Relaxed structures from a DFT study of SO2Cl2 adsorbed on bare Cu(111)

They can include metastable forms and reference structures, such as a clean host or a free molecule. Learned potentials proposed many of the starting structures, and made any amorphous part.

A slab (2 Cl, 64 Cu, 2 O and 1 S atoms), relaxed in r2SCAN+rVV10 with the first 32 atoms held:
69
Lattice="10.07 0 0 -5.035 8.7209 0 0 0 27" pbc="T T F"
Cu 0 1.454 5
Cu 2.518 1.454 5
Cu 5.035 1.454 5
Cu 7.553 1.454 5
Cu -1.259 3.634 5
Cu 1.259 3.634 5
Cu 3.776 3.634 5
Cu 6.294 3.634 5
Cu -2.518 5.814 5
Cu 0 5.814 5
Cu 2.518 5.814 5
Cu 5.035 5.814 5
Cu -3.776 7.994 5
Cu -1.259 7.994 5
Cu 1.259 7.994 5
Cu 3.776 7.994 5
Cu 1.259 0.727 7.056
Cu 3.776 0.727 7.056
Cu 6.294 0.727 7.056
Cu 8.811 0.727 7.056
Cu 0 2.907 7.056
Cu 2.518 2.907 7.056
Cu 5.035 2.907 7.056
Cu 7.553 2.907 7.056
Cu -1.259 5.087 7.056
Cu 1.259 5.087 7.056
Cu 3.776 5.087 7.056
Cu 6.294 5.087 7.056
Cu -2.518 7.267 7.056
Cu 0 7.267 7.056
Cu 2.518 7.267 7.056
Cu 5.035 7.267 7.056
Cu 2.51 0.009 9.105
Cu 5.005 0.001 9.117
Cu 7.52 0.017 9.091
Cu 10.028 0.013 9.097
Cu 1.226 2.196 9.074
Cu 3.752 2.196 9.081
Cu 6.278 2.206 9.131
Cu 8.77 2.186 9.099
Cu -0.026 4.398 9.102
Cu 2.492 4.38 9.077
Cu 5.019 4.38 9.105
Cu 7.522 4.38 9.095
Cu 1.216 6.565 9.117
Cu 3.763 6.565 9.126
Cu 6.272 6.552 9.097
Cu -1.291 6.554 9.156
Cu -0.011 1.492 11.101
Cu 2.471 1.498 11.106
Cu 4.971 1.5 11.087
Cu -1.27 3.634 11.077
Cu 1.238 3.635 11.105
Cu 3.721 3.641 11.098
Cu -2.545 5.837 11.128
Cu 2.492 5.798 11.086
Cu -3.818 8.045 11.08
Cu 1.224 8.014 11.12
Cu 7.533 1.497 11.173
Cu 6.252 3.623 11.176
Cu -0.012 5.803 11.203
Cu 4.976 5.843 11.166
Cu -1.309 8.049 11.204
Cu 3.763 8.019 11.162
Cl 6.324 5.152 13.022
Cl 2.421 8.693 13.028
O 0.012 5.884 13.214
O -1.293 7.99 13.217
S -0.635 6.939 14.063

A slab (2 Cl, 64 Cu, 2 O and 1 S atoms), relaxed in r2SCAN+rVV10 with the first 32 atoms held:
69
Lattice="10.07 0 0 -5.035 8.7209 0 0 0 27" pbc="T T F"
Cu 0 1.454 5
Cu 2.518 1.454 5
Cu 5.035 1.454 5
Cu 7.553 1.454 5
Cu -1.259 3.634 5
Cu 1.259 3.634 5
Cu 3.776 3.634 5
Cu 6.294 3.634 5
Cu -2.518 5.814 5
Cu 0 5.814 5
Cu 2.518 5.814 5
Cu 5.035 5.814 5
Cu -3.776 7.994 5
Cu -1.259 7.994 5
Cu 1.259 7.994 5
Cu 3.776 7.994 5
Cu 1.259 0.727 7.056
Cu 3.776 0.727 7.056
Cu 6.294 0.727 7.056
Cu 8.811 0.727 7.056
Cu 0 2.907 7.056
Cu 2.518 2.907 7.056
Cu 5.035 2.907 7.056
Cu 7.553 2.907 7.056
Cu -1.259 5.087 7.056
Cu 1.259 5.087 7.056
Cu 3.776 5.087 7.056
Cu 6.294 5.087 7.056
Cu -2.518 7.267 7.056
Cu 0 7.267 7.056
Cu 2.518 7.267 7.056
Cu 5.035 7.267 7.056
Cu 2.494 0.013 9.086
Cu 5.01 0.001 9.116
Cu 7.51 0.008 9.101
Cu 10.06 0.008 9.1
Cu 1.247 2.184 9.1
Cu 3.735 2.206 9.126
Cu 6.264 2.194 9.077
Cu 8.788 2.194 9.073
Cu -0.029 4.393 9.101
Cu 2.496 4.379 9.094
Cu 5 4.381 9.101
Cu 7.526 4.379 9.077
Cu 3.749 6.549 9.094
Cu -1.273 6.562 9.116
Cu 6.251 6.563 9.126
Cu 1.234 6.555 9.15
Cu -0.062 1.489 11.101
Cu 5.028 1.505 11.087
Cu 7.526 1.497 11.103
Cu -1.31 3.635 11.103
Cu 1.2 3.627 11.081
Cu 6.28 3.642 11.097
Cu -2.566 5.794 11.087
Cu 2.478 5.837 11.116
Cu -1.292 8.013 11.113
Cu 3.752 8.048 11.081
Cu 2.471 1.493 11.165
Cu 3.744 3.626 11.167
Cu -0.056 5.802 11.199
Cu 5.025 5.845 11.167
Cu -3.833 8.014 11.165
Cu 1.241 8.048 11.199
Cl 3.662 5.153 13.018
Cl -2.466 8.691 13.023
O -0.024 5.85 13.212
O 1.215 7.997 13.212
S 0.608 6.916 14.057

A slab (2 Cl, 64 Cu, 2 O and 1 S atoms), relaxed in r2SCAN+rVV10 with the first 32 atoms held:
69
Lattice="10.07 0 0 -5.035 8.7209 0 0 0 27" pbc="T T F"
Cu 0 1.454 5
Cu 2.518 1.454 5
Cu 5.035 1.454 5
Cu 7.553 1.454 5
Cu -1.259 3.634 5
Cu 1.259 3.634 5
Cu 3.776 3.634 5
Cu 6.294 3.634 5
Cu -2.518 5.814 5
Cu 0 5.814 5
Cu 2.518 5.814 5
Cu 5.035 5.814 5
Cu -3.776 7.994 5
Cu -1.259 7.994 5
Cu 1.259 7.994 5
Cu 3.776 7.994 5
Cu 1.259 0.727 7.056
Cu 3.776 0.727 7.056
Cu 6.294 0.727 7.056
Cu 8.811 0.727 7.056
Cu 0 2.907 7.056
Cu 2.518 2.907 7.056
Cu 5.035 2.907 7.056
Cu 7.553 2.907 7.056
Cu -1.259 5.087 7.056
Cu 1.259 5.087 7.056
Cu 3.776 5.087 7.056
Cu 6.294 5.087 7.056
Cu -2.518 7.267 7.056
Cu 0 7.267 7.056
Cu 2.518 7.267 7.056
Cu 5.035 7.267 7.056
Cu 2.487 0.017 9.075
Cu 5.01 0.012 9.075
Cu 7.521 0.015 9.08
Cu 10.038 0.015 9.078
Cu 1.228 2.213 9.104
Cu 3.748 2.206 9.1
Cu 6.267 2.217 9.118
Cu 8.78 2.193 9.082
Cu -0.015 4.391 9.124
Cu 2.494 4.38 9.101
Cu 5.006 4.38 9.124
Cu 7.519 4.383 9.097
Cu -1.295 6.546 9.123
Cu 1.23 6.546 9.127
Cu 3.75 6.546 9.128
Cu 6.262 6.553 9.092
Cu 2.473 1.446 11.101
Cu 5.004 1.449 11.111
Cu -0.047 1.464 11.119
Cu 7.526 1.459 11.121
Cu -1.284 3.619 11.08
Cu 3.75 3.604 11.13
Cu -2.547 5.862 11.136
Cu 1.228 8.038 11.106
Cu 3.735 8.042 11.114
Cu -3.817 8.05 11.09
Cu -1.302 8.054 11.089
Cu 1.208 3.618 11.157
Cu 6.267 3.598 11.176
Cu -0.061 5.855 11.186
Cu 2.487 5.865 11.166
Cu 4.988 5.879 11.153
Cl 2.525 4.384 13.031
Cl 6.316 5.09 13
O -0.224 6.142 13.25
S -0.045 5.141 14.32
O 0.295 5.678 15.609

A slab (2 Cl, 64 Cu, 2 O and 1 S atoms), relaxed in r2SCAN+rVV10 with the first 32 atoms held:
69
Lattice="10.07 0 0 -5.035 8.7209 0 0 0 27" pbc="T T F"
Cu 0 1.454 5
Cu 2.518 1.454 5
Cu 5.035 1.454 5
Cu 7.553 1.454 5
Cu -1.259 3.634 5
Cu 1.259 3.634 5
Cu 3.776 3.634 5
Cu 6.294 3.634 5
Cu -2.518 5.814 5
Cu 0 5.814 5
Cu 2.518 5.814 5
Cu 5.035 5.814 5
Cu -3.776 7.994 5
Cu -1.259 7.994 5
Cu 1.259 7.994 5
Cu 3.776 7.994 5
Cu 1.259 0.727 7.056
Cu 3.776 0.727 7.056
Cu 6.294 0.727 7.056
Cu 8.811 0.727 7.056
Cu 0 2.907 7.056
Cu 2.518 2.907 7.056
Cu 5.035 2.907 7.056
Cu 7.553 2.907 7.056
Cu -1.259 5.087 7.056
Cu 1.259 5.087 7.056
Cu 3.776 5.087 7.056
Cu 6.294 5.087 7.056
Cu -2.518 7.267 7.056
Cu 0 7.267 7.056
Cu 2.518 7.267 7.056
Cu 5.035 7.267 7.056
Cu 2.472 0.009 9.107
Cu 5.01 0.019 9.073
Cu 7.541 0.025 9.141
Cu 1.237 2.195 9.075
Cu 3.753 2.221 9.102
Cu 6.271 2.2 9.099
Cu 8.776 2.195 9.105
Cu -0.042 4.37 9.11
Cu 2.505 4.382 9.12
Cu 7.523 4.368 9.099
Cu 1.248 6.548 9.094
Cu 3.735 6.547 9.126
Cu -1.284 6.564 9.075
Cu 6.257 6.559 9.088
Cu 5.004 8.719 9.105
Cu 5.011 4.38 9.157
Cu 4.985 1.441 11.085
Cu -0.007 1.476 11.074
Cu 2.488 1.478 11.102
Cu 1.208 3.625 11.082
Cu 6.261 3.659 11.147
Cu 5.023 5.832 11.131
Cu -2.52 5.857 11.066
Cu -0.062 5.85 11.091
Cu -1.282 8.021 11.111
Cu 1.196 8.018 11.1
Cu 7.509 1.438 11.172
Cu 3.741 3.63 11.214
Cu -1.255 3.675 11.175
Cu 2.421 5.829 11.179
Cu -3.761 8.047 11.172
Cu 3.721 8.021 11.172
Cl 7.522 2.929 13.01
Cl 5.068 7.258 13.024
O 3.923 3.858 13.215
O 2.222 5.651 13.193
S 3.179 4.867 14.041

A slab (2 Cl, 64 Cu, 2 O and 1 S atoms), relaxed in rev-vdW-DF2 with the first 32 atoms held:
69
Lattice="10.204 0 0 -5.102 8.8369 0 0 0 27.3591" pbc="T T F"
Cu 0 1.473 5.066
Cu 2.551 1.473 5.066
Cu 5.102 1.473 5.066
Cu 7.653 1.473 5.066
Cu -1.276 3.682 5.066
Cu 1.276 3.682 5.066
Cu 3.826 3.682 5.066
Cu 6.378 3.682 5.066
Cu -2.551 5.891 5.066
Cu 0 5.891 5.066
Cu 2.551 5.891 5.066
Cu 5.102 5.891 5.066
Cu -3.826 8.1 5.066
Cu -1.276 8.1 5.066
Cu 1.276 8.1 5.066
Cu 3.826 8.1 5.066
Cu 1.276 0.737 7.15
Cu 3.826 0.737 7.15
Cu 6.378 0.737 7.15
Cu 8.928 0.737 7.15
Cu 0 2.946 7.15
Cu 2.551 2.946 7.15
Cu 5.102 2.946 7.15
Cu 7.653 2.946 7.15
Cu -1.276 5.155 7.15
Cu 1.276 5.155 7.15
Cu 3.826 5.155 7.15
Cu 6.378 5.155 7.15
Cu -2.551 7.364 7.15
Cu 0 7.364 7.15
Cu 2.552 7.364 7.15
Cu 5.102 7.364 7.15
Cu -0.011 0.019 9.243
Cu 2.519 0.014 9.213
Cu 5.066 0.006 9.213
Cu 7.635 0.008 9.191
Cu 1.25 2.221 9.238
Cu 3.792 2.218 9.217
Cu 6.357 2.223 9.187
Cu 8.914 2.223 9.206
Cu 2.506 4.424 9.234
Cu 5.079 4.436 9.192
Cu 7.642 4.435 9.238
Cu -3.837 6.645 9.248
Cu 1.237 6.631 9.229
Cu 3.803 6.637 9.19
Cu -0.029 4.443 9.254
Cu -1.308 6.637 9.266
Cu 5.102 1.513 11.244
Cu 7.597 1.467 11.231
Cu 6.314 3.671 11.237
Cu 1.273 8.144 11.245
Cu -0.065 1.433 11.285
Cu 2.561 1.533 11.278
Cu -1.341 3.672 11.275
Cu 1.29 3.731 11.319
Cu 3.816 3.717 11.259
Cu -2.617 5.859 11.329
Cu 2.547 5.919 11.257
Cu 5.044 5.899 11.251
Cu -0.002 5.955 11.336
Cu -3.876 8.089 11.319
Cu 3.779 8.094 11.254
Cu -1.277 8.157 11.263
Cl -0.023 2.891 13.138
Cl 2.546 0.073 13.161
O -2.532 5.609 13.361
O -0.103 6.213 13.368
S -1.349 6.027 14.205

A slab (2 Cl, 64 Cu, 2 O and 1 S atoms), relaxed in vdW-DF2 with the first 32 atoms held:
69
Lattice="10.6168 0 0 -5.3084 9.1944 0 0 0 28.4661" pbc="T T F"
Cu 0 1.533 5.271
Cu 2.655 1.533 5.271
Cu 5.308 1.533 5.271
Cu 7.963 1.533 5.271
Cu -1.327 3.831 5.271
Cu 1.327 3.831 5.271
Cu 3.981 3.831 5.271
Cu 6.636 3.831 5.271
Cu -2.655 6.13 5.271
Cu 0 6.13 5.271
Cu 2.655 6.13 5.271
Cu 5.308 6.13 5.271
Cu -3.981 8.428 5.271
Cu -1.327 8.428 5.271
Cu 1.327 8.428 5.271
Cu 3.981 8.428 5.271
Cu 1.327 0.766 7.439
Cu 3.981 0.766 7.439
Cu 6.636 0.766 7.439
Cu 9.289 0.766 7.439
Cu 0 3.065 7.439
Cu 2.655 3.065 7.439
Cu 5.308 3.065 7.439
Cu 7.963 3.065 7.439
Cu -1.327 5.363 7.439
Cu 1.327 5.363 7.439
Cu 3.981 5.363 7.439
Cu 6.636 5.363 7.439
Cu -2.655 7.662 7.439
Cu 0 7.662 7.439
Cu 2.655 7.662 7.439
Cu 5.308 7.662 7.439
Cu 6.628 2.308 9.543
Cu 3.969 6.896 9.549
Cu 0.006 0.013 9.618
Cu 2.63 0.007 9.592
Cu 5.281 0 9.579
Cu -1.324 2.305 9.572
Cu 1.31 2.303 9.628
Cu 3.954 2.3 9.586
Cu -2.648 4.609 9.607
Cu -0.016 4.615 9.64
Cu 2.614 4.594 9.605
Cu 5.296 4.611 9.552
Cu -3.974 6.909 9.624
Cu 1.296 6.89 9.601
Cu 2.65 9.192 9.55
Cu -1.35 6.899 9.652
Cu -0.073 1.446 11.739
Cu 7.91 1.506 11.672
Cu 2.707 1.61 11.731
Cu 5.339 1.574 11.69
Cu -1.408 3.804 11.711
Cu 6.58 3.807 11.685
Cu 3.997 3.866 11.716
Cu 5.261 6.125 11.706
Cu 2.675 6.153 11.714
Cu 3.942 8.402 11.709
Cu -1.286 8.486 11.704
Cu 1.348 8.467 11.697
Cu 1.392 3.895 11.782
Cu -2.718 6.075 11.788
Cu 0.032 6.2 11.793
Cu -4.04 8.383 11.782
Cl -0.009 2.985 13.645
Cl 2.664 0.085 13.682
O -2.573 5.834 13.928
O -0.114 6.414 13.933
S -1.365 6.206 14.774

The free adsorbate (2 Cl, 2 O and 1 S atoms), relaxed in rev-vdW-DF2:
5
pbc="F F F"
S -0.163 -0.189 -0.047
O 0.354 -1.419 -0.565
O -1.552 0.027 0.222
Cl 0.479 1.326 -1.274
Cl 0.881 0.256 1.664

The free adsorbate (2 Cl, 2 O and 1 S atoms), relaxed in vdW-DF2:
5
pbc="F F F"
S -0.171 -0.199 -0.049
O 0.35 -1.439 -0.571
O -1.571 0.02 0.222
Cl 0.49 1.358 -1.31
Cl 0.902 0.26 1.708
